Relaxed structures from a DFT study of gaseous SiHMeCl2; name: dichloro(methyl)silane

They can include metastable forms and fragments. An ion may have rearranged or come apart. Learned potentials proposed many of the starting structures.

The cation of SiHMeCl2 (1 C, 2 Cl, 4 H and 1 Si atoms, charge +1, doublet), relaxed in ωB97X-D3(BJ):
8
pbc="F F F"
Si -0.298 -0.857 -0.499
H 0.998 -1.327 -1.006
C 0.438 0.927 0.522
H -0.496 1.319 0.92
H 0.872 1.432 -0.34
H 1.118 0.439 1.22
Cl -1.094 -1.866 0.999
Cl -1.54 -0.068 -1.816

The anion of SiHMeCl2 (1 C, 2 Cl, 4 H and 1 Si atoms, charge -1, doublet), relaxed in ωB97X-D3(BJ):
8
pbc="F F F"
Si -0.425 -0.69 -0.545
H 0.747 -1.461 -1.052
C 0.207 0.719 0.554
H -0.633 1.321 0.913
H 0.872 1.369 -0.019
H 0.734 0.314 1.421
Cl -0.867 -2.163 1.183
Cl -0.635 0.59 -2.456
